Relaxed structures from a DFT study of HNMe2 adsorbed on bare amorphous InGaZnO4

They can include metastable forms and reference structures, such as a clean host or a free molecule. Learned potentials proposed many of the starting structures, and made any amorphous part.

A slab (C2Ga12H13In12NO51Zn12), relaxed in r2SCAN+rVV10 with the first 49 atoms held:
103
Lattice="10.829 0 0 0.3179 10.7511 0 0 0 32" pbc="T T F"
H 6.159 1.301 5.038
H 9.985 6.903 5
O 6.706 1.677 5.732
H 1.831 8.44 5.737
O 10.09 6.826 5.95
H 6.772 5.285 6.134
O 8.868 9.608 6.05
O 2.513 8.651 6.381
H 3.297 10.146 6.561
Zn 3.717 7.121 6.902
Zn 6.086 3.032 7.03
O 6.423 4.947 6.963
O 2.601 5.678 7.016
In 7.698 0.346 7.124
Zn 0.766 6.134 7.088
Ga 9.493 8.29 7.071
O 3.888 10.652 7.162
O 5.386 7.717 7.442
O 4.489 2.702 8.114
O 0.259 7.92 8.051
O 1.716 3.176 8.243
Zn 1.709 9.127 8.236
Ga 4.83 9.322 8.173
O 7.258 2.042 8.269
In 2.622 1.39 8.402
H 9.552 5.044 8.396
O 10.501 5.272 8.447
O 8.415 7.617 8.45
O 6.345 10.305 8.376
In 3.377 4.463 8.578
In 6.727 6.307 8.645
O 9.246 10.389 8.787
O 0.994 0.127 8.881
O 3.435 8.629 9.243
In 5.629 1.426 9.6
O 8.09 4.944 9.619
O 4.987 5.459 9.582
Ga 10.218 0.599 9.681
O 9.913 2.411 9.734
Zn 8.079 2.971 9.749
In 10.23 7.105 9.838
In 7.68 9.351 9.783
In 0.573 3.853 9.89
O 3.678 0.929 10.12
O 2.184 5.177 10.183
Zn 4.381 7.154 10.381
O 6.287 7.765 10.385
O 6.467 2.804 10.964
Zn 2.419 8.977 10.968
O 6.558 0.068 10.995
O 0.609 8.417 10.985
O 10.433 5.527 11.191
O 8.83 8.297 11.185
Zn 5.688 4.55 11.288
O 1.503 2.466 11.439
Ga 8.699 4.995 11.419
O 9.99 0.29 11.522
Ga 2.935 1.268 11.8
O 3.238 7.312 11.919
Ga 7.12 7.496 12.108
Ga 10.21 9.261 12.081
In 2.37 5.389 12.226
O 7.148 5.648 12.155
O 9.032 3.422 12.309
O 2.887 10.257 12.29
In 10.649 2.008 12.645
O 4.259 4.566 12.606
In 6.434 1.187 12.667
O 4.371 1.683 12.893
O 5.809 8.362 13.261
Zn 3.916 8.481 13.348
O 8.361 7.775 13.543
Ga 4.71 3.283 13.85
O 1.228 4.73 13.834
O 6.551 2.905 13.943
O 10.703 9.576 13.852
O 1.371 1.483 14.04
Ga 8.293 3.393 14.037
Zn 1.885 10.391 13.996
O 7.525 10.643 14.165
O 9.392 1.95 14.382
Ga 7.096 8.91 14.48
O 2.541 8.721 14.668
Zn 9.079 0.105 14.752
Zn 0.839 8.032 14.753
O 8.861 4.956 14.873
Ga 8.636 6.824 15.101
In 1.966 3.079 15.209
Ga 10.759 5.03 15.187
O 3.916 3.318 15.441
O 10.483 6.846 15.501
O 7.57 8.004 16.015
O 0.502 3.828 16.37
N 9.3 10.374 16.727
H 8.769 9.493 16.767
H 7.228 0.778 16.877
H 0.302 9.35 16.948
H 0.049 0.351 17.257
H 8.727 1.629 17.298
C 8.189 0.684 17.383
C 10.601 10.197 17.388
H 8.026 0.455 18.44
H 10.482 10.005 18.459

A slab (C2Ga12H13In12NO51Zn12), relaxed in r2SCAN+rVV10 with the first 49 atoms held:
103
Lattice="10.829 0 0 0.3179 10.7511 0 0 0 32" pbc="T T F"
H 6.159 1.301 5.038
H 9.985 6.903 5
O 6.706 1.677 5.732
H 1.831 8.44 5.737
O 10.09 6.826 5.95
H 6.772 5.285 6.134
O 8.868 9.608 6.05
O 2.513 8.651 6.381
H 3.297 10.146 6.561
Zn 3.717 7.121 6.902
Zn 6.086 3.032 7.03
O 6.423 4.947 6.963
O 2.601 5.678 7.016
In 7.698 0.346 7.124
Zn 0.766 6.134 7.088
Ga 9.493 8.29 7.071
O 3.888 10.652 7.162
O 5.386 7.717 7.442
O 4.489 2.702 8.114
O 0.259 7.92 8.051
O 1.716 3.176 8.243
Zn 1.709 9.127 8.236
Ga 4.83 9.322 8.173
O 7.258 2.042 8.269
In 2.622 1.39 8.402
H 9.552 5.044 8.396
O 10.501 5.272 8.447
O 8.415 7.617 8.45
O 6.345 10.305 8.376
In 3.377 4.463 8.578
In 6.727 6.307 8.645
O 9.246 10.389 8.787
O 0.994 0.127 8.881
O 3.435 8.629 9.243
In 5.629 1.426 9.6
O 8.09 4.944 9.619
O 4.987 5.459 9.582
Ga 10.218 0.599 9.681
O 9.913 2.411 9.734
Zn 8.079 2.971 9.749
In 10.23 7.105 9.838
In 7.68 9.351 9.783
In 0.573 3.853 9.89
O 3.678 0.929 10.12
O 2.184 5.177 10.183
Zn 4.381 7.154 10.381
O 6.287 7.765 10.385
O 6.467 2.804 10.964
Zn 2.419 8.977 10.968
O 6.559 0.068 10.996
O 0.609 8.417 10.985
O 10.433 5.526 11.191
O 8.83 8.297 11.185
Zn 5.688 4.55 11.288
O 1.503 2.466 11.439
Ga 8.699 4.995 11.419
O 9.99 0.29 11.522
Ga 2.935 1.268 11.799
O 3.238 7.312 11.919
Ga 7.12 7.496 12.108
Ga 10.21 9.261 12.081
In 2.37 5.389 12.226
O 7.148 5.648 12.155
O 9.032 3.422 12.31
O 2.886 10.257 12.29
In 10.649 2.008 12.646
O 4.259 4.566 12.606
In 6.435 1.187 12.667
O 4.371 1.683 12.893
O 5.808 8.362 13.26
Zn 3.915 8.481 13.348
O 8.36 7.776 13.543
Ga 4.71 3.283 13.85
O 1.228 4.731 13.834
O 6.551 2.905 13.944
O 10.703 9.576 13.852
O 1.37 1.484 14.041
Ga 8.293 3.393 14.038
Zn 1.886 10.392 13.996
O 7.525 10.643 14.165
O 9.391 1.949 14.381
Ga 7.095 8.911 14.479
O 2.542 8.722 14.669
Zn 9.08 0.103 14.752
Zn 0.84 8.033 14.754
O 8.86 4.957 14.873
Ga 8.636 6.825 15.101
In 1.966 3.08 15.21
Ga 10.759 5.03 15.186
O 3.916 3.318 15.441
O 10.483 6.846 15.501
O 7.569 8.004 16.015
O 0.501 3.829 16.369
N 9.297 10.369 16.726
H 8.742 9.502 16.764
H 7.262 0.826 16.883
H 11.086 9.276 16.953
H 0.074 0.275 17.251
H 8.787 1.628 17.305
C 8.22 0.7 17.387
C 10.59 10.146 17.387
H 8.051 0.472 18.444
H 10.465 9.964 18.459

A slab (C2Ga12H13In12NO51Zn12), relaxed in r2SCAN+rVV10 with the first 49 atoms held:
103
Lattice="10.829 0 0 0.3179 10.7511 0 0 0 32" pbc="T T F"
H 6.159 1.301 5.038
H 9.985 6.903 5
O 6.706 1.677 5.732
H 1.831 8.44 5.737
O 10.09 6.826 5.95
H 6.772 5.285 6.134
O 8.868 9.608 6.05
O 2.513 8.651 6.381
H 3.297 10.146 6.561
Zn 3.717 7.121 6.902
Zn 6.086 3.032 7.03
O 6.423 4.947 6.963
O 2.601 5.678 7.016
In 7.698 0.346 7.124
Zn 0.766 6.134 7.088
Ga 9.493 8.29 7.071
O 3.888 10.652 7.162
O 5.386 7.717 7.442
O 4.489 2.702 8.114
O 0.259 7.92 8.051
O 1.716 3.176 8.243
Zn 1.709 9.127 8.236
Ga 4.83 9.322 8.173
O 7.258 2.042 8.269
In 2.622 1.39 8.402
H 9.552 5.044 8.396
O 10.501 5.272 8.447
O 8.415 7.617 8.45
O 6.345 10.305 8.376
In 3.377 4.463 8.578
In 6.727 6.307 8.645
O 9.246 10.389 8.787
O 0.994 0.127 8.881
O 3.435 8.629 9.243
In 5.629 1.426 9.6
O 8.09 4.944 9.619
O 4.987 5.459 9.582
Ga 10.218 0.599 9.681
O 9.913 2.411 9.734
Zn 8.079 2.971 9.749
In 10.23 7.105 9.838
In 7.68 9.351 9.783
In 0.573 3.853 9.89
O 3.678 0.929 10.12
O 2.184 5.177 10.183
Zn 4.381 7.154 10.381
O 6.287 7.765 10.385
O 6.467 2.804 10.964
Zn 2.419 8.977 10.968
O 6.559 0.066 11.002
O 0.61 8.414 10.989
O 10.437 5.531 11.192
O 8.829 8.294 11.182
Zn 5.69 4.55 11.287
O 1.505 2.466 11.44
Ga 8.697 5.011 11.413
O 9.992 0.282 11.521
Ga 2.934 1.264 11.798
O 3.239 7.311 11.921
Ga 7.118 7.508 12.115
Ga 10.206 9.252 12.085
In 2.367 5.391 12.226
O 7.146 5.657 12.158
O 9.021 3.426 12.275
O 2.884 10.255 12.289
In 10.642 2.013 12.63
O 4.254 4.562 12.6
In 6.43 1.168 12.682
O 4.366 1.673 12.898
O 5.809 8.383 13.259
Zn 3.914 8.475 13.355
O 8.367 7.79 13.546
Ga 4.703 3.279 13.843
O 1.224 4.723 13.833
O 6.54 2.897 13.938
O 10.693 9.566 13.859
O 1.347 1.47 14.044
Ga 8.277 3.401 13.998
Zn 1.871 10.379 13.982
O 7.532 10.634 14.204
O 9.373 1.963 14.343
Ga 7.09 8.898 14.506
Zn 9.081 0.104 14.734
O 2.528 8.713 14.667
O 8.85 4.948 14.849
Zn 0.827 8.021 14.775
Ga 8.619 6.809 15.096
In 1.96 3.07 15.194
Ga 10.742 5.007 15.176
O 3.907 3.32 15.434
O 10.471 6.821 15.504
O 7.506 7.929 16.009
O 0.465 3.779 16.346
N 9.422 0.172 16.746
H 9.836 1.103 16.814
H 0.812 10.009 16.781
H 7.479 0.921 17.056
H 10.268 8.94 17.178
C 10.683 9.941 17.304
H 8.004 9.939 17.389
C 8.143 0.173 17.488
H 10.859 10.115 18.37
H 8.305 0.397 18.547

A slab (C2Ga12H13In12NO51Zn12), relaxed in r2SCAN+rVV10 with the first 49 atoms held:
103
Lattice="10.829 0 0 0.3179 10.7511 0 0 0 32" pbc="T T F"
H 6.159 1.301 5.038
H 9.985 6.903 5
O 6.706 1.677 5.732
H 1.831 8.44 5.737
O 10.09 6.826 5.95
H 6.772 5.285 6.134
O 8.868 9.608 6.05
O 2.513 8.651 6.381
H 3.297 10.146 6.561
Zn 3.717 7.121 6.902
Zn 6.086 3.032 7.03
O 6.423 4.947 6.963
O 2.601 5.678 7.016
In 7.698 0.346 7.124
Zn 0.766 6.134 7.088
Ga 9.493 8.29 7.071
O 3.888 10.652 7.162
O 5.386 7.717 7.442
O 4.489 2.702 8.114
O 0.259 7.92 8.051
O 1.716 3.176 8.243
Zn 1.709 9.127 8.236
Ga 4.83 9.322 8.173
O 7.258 2.042 8.269
In 2.622 1.39 8.402
H 9.552 5.044 8.396
O 10.501 5.272 8.447
O 8.415 7.617 8.45
O 6.345 10.305 8.376
In 3.377 4.463 8.578
In 6.727 6.307 8.645
O 9.246 10.389 8.787
O 0.994 0.127 8.881
O 3.435 8.629 9.243
In 5.629 1.426 9.6
O 8.09 4.944 9.619
O 4.987 5.459 9.582
Ga 10.218 0.599 9.681
O 9.913 2.411 9.734
Zn 8.079 2.971 9.749
In 10.23 7.105 9.838
In 7.68 9.351 9.783
In 0.573 3.853 9.89
O 3.678 0.929 10.12
O 2.184 5.177 10.183
Zn 4.381 7.154 10.381
O 6.287 7.765 10.385
O 6.467 2.804 10.964
Zn 2.419 8.977 10.968
O 6.56 0.065 11.007
O 0.621 8.397 11.006
O 8.847 8.278 11.149
O 10.439 5.522 11.19
Zn 5.722 4.573 11.288
O 1.5 2.455 11.405
Ga 8.698 5.018 11.423
O 9.985 0.266 11.533
Ga 2.924 1.271 11.79
O 3.215 7.313 11.903
Ga 10.199 9.216 12.082
In 2.372 5.392 12.216
O 7.168 5.696 12.173
Ga 7.115 7.564 12.165
O 9.023 3.413 12.278
O 2.889 10.255 12.3
In 10.652 2.028 12.613
O 4.277 4.598 12.596
In 6.403 1.167 12.682
O 4.356 1.711 12.872
O 5.756 8.359 13.266
Zn 3.88 8.505 13.292
O 8.349 7.961 13.545
Ga 4.712 3.313 13.832
O 1.235 4.72 13.805
O 6.544 2.894 13.937
O 10.724 9.592 13.863
O 1.383 1.514 14.001
Ga 8.289 3.38 14.009
Zn 1.861 10.418 13.993
O 7.42 10.615 14.243
O 9.358 1.893 14.335
Zn 8.962 0.043 14.371
O 2.565 8.765 14.707
Ga 6.777 8.92 14.74
H 4.186 0.37 14.762
O 8.88 4.963 14.761
Zn 0.877 8.045 14.813
Ga 8.615 6.848 14.982
Ga 10.748 5.048 15.14
In 1.959 3.102 15.2
O 3.916 3.312 15.423
O 10.47 6.86 15.42
C 4.487 0.22 15.799
H 4.399 8.997 15.814
H 5.321 0.89 16.004
O 7.426 7.732 15.991
N 5.221 9.573 16.018
O 0.496 3.866 16.339
H 3.657 0.482 16.462
C 5.565 9.354 17.441
H 5.816 8.309 17.594
H 6.439 9.956 17.687
H 4.731 9.658 18.079
